Relaxed structures: P-6m2 NbN(10-10) on P63mc AlN(10-10)

11 cells of NbN(10-10) on 6 of AlN(10-10), with [1-21-1] along [1-210]; the film is strained by +0.5% and −1.2% in the plane and +0.2% along its normal. The learned potential PET-MAD placed the film on the substrate, for up to three pairs of terminations. DFT then relaxed up to 6 Å on each side of the interface, with the rest of the substrate held and the rest of the film rigid, and the same atoms of each slab alone.

The strained slab of P-6m2 NbN(10-10) alone (55 N and 55 Nb atoms), relaxed in r2SCAN+rVV10:
110
Lattice="-9.3047 0 0 -3.1016 -9.9436 0 0 0 24" pbc="T T F"
N -3.299 -9.07 6.571
N -9.784 -8.167 6.571
N -6.965 -7.263 6.571
N -4.145 -6.359 6.571
N -10.63 -5.455 6.571
N -7.811 -4.551 6.571
N -4.991 -3.647 6.571
N -2.171 -2.743 6.571
N -8.657 -1.839 6.571
N -5.837 -0.935 6.571
N -3.017 -0.031 6.571
Nb -7.952 -9.07 7.171
Nb -5.132 -8.166 7.171
Nb -2.312 -7.262 7.171
Nb -8.798 -6.358 7.171
Nb -5.978 -5.455 7.171
Nb -3.158 -4.551 7.171
Nb -9.643 -3.647 7.172
Nb -6.824 -2.743 7.172
Nb -4.004 -1.839 7.171
Nb -1.185 -0.935 7.172
Nb -7.67 -0.031 7.171
N -4.709 -9.523 8.933
N -11.194 -8.619 8.933
N -8.375 -7.715 8.933
N -5.555 -6.811 8.933
N -2.736 -5.907 8.933
N -9.221 -5.003 8.933
N -6.401 -4.099 8.933
N -3.582 -3.195 8.933
N -0.762 -2.291 8.933
N -7.247 -1.387 8.933
N -4.427 -0.483 8.933
Nb -9.361 -9.523 9.78
Nb -6.542 -8.619 9.78
Nb -3.722 -7.715 9.78
Nb -10.207 -6.811 9.78
Nb -7.388 -5.907 9.78
Nb -4.568 -5.003 9.78
Nb -1.748 -4.099 9.78
Nb -8.234 -3.195 9.78
Nb -5.414 -2.291 9.78
Nb -2.594 -1.387 9.78
Nb -9.079 -0.483 9.78
N -3.298 -9.071 11.497
N -9.783 -8.167 11.497
N -6.964 -7.263 11.497
N -4.144 -6.359 11.497
N -10.629 -5.455 11.497
N -7.809 -4.551 11.497
N -4.99 -3.647 11.497
N -2.17 -2.743 11.497
N -8.655 -1.839 11.497
N -5.836 -0.935 11.497
N -3.016 -0.031 11.497
Nb -7.954 -9.071 12.349
Nb -5.134 -8.167 12.349
Nb -2.315 -7.263 12.349
Nb -8.8 -6.359 12.349
Nb -5.98 -5.455 12.349
Nb -3.16 -4.551 12.349
Nb -9.645 -3.647 12.349
Nb -6.826 -2.743 12.349
Nb -4.006 -1.839 12.349
Nb -1.187 -0.935 12.349
Nb -7.672 -0.031 12.349
N -4.712 -9.523 14.057
N -11.197 -8.619 14.057
N -8.377 -7.715 14.057
N -5.557 -6.811 14.057
N -2.738 -5.907 14.057
N -9.223 -5.003 14.057
N -6.403 -4.099 14.057
N -3.584 -3.195 14.057
N -0.764 -2.291 14.057
N -7.249 -1.387 14.057
N -4.429 -0.483 14.057
Nb -9.364 -9.523 14.916
Nb -6.544 -8.619 14.916
Nb -3.725 -7.715 14.916
Nb -10.21 -6.811 14.916
Nb -7.39 -5.907 14.916
Nb -4.571 -5.003 14.916
Nb -1.751 -4.099 14.916
Nb -8.236 -3.195 14.916
Nb -5.417 -2.291 14.916
Nb -2.597 -1.387 14.916
Nb -9.082 -0.483 14.916
N -3.301 -9.071 16.604
N -9.786 -8.167 16.604
N -6.967 -7.263 16.604
N -4.147 -6.359 16.604
N -10.632 -5.455 16.604
N -7.812 -4.551 16.604
N -4.993 -3.647 16.604
N -2.173 -2.743 16.604
N -8.658 -1.839 16.604
N -5.839 -0.935 16.604
N -3.019 -0.031 16.604
Nb -7.953 -9.068 17.449
Nb -5.133 -8.164 17.449
Nb -2.314 -7.26 17.449
Nb -8.799 -6.356 17.449
Nb -5.979 -5.452 17.449
Nb -3.16 -4.548 17.449
Nb -9.645 -3.644 17.449
Nb -6.825 -2.74 17.449
Nb -4.005 -1.836 17.449
Nb -1.186 -0.932 17.449
Nb -7.671 -0.028 17.449
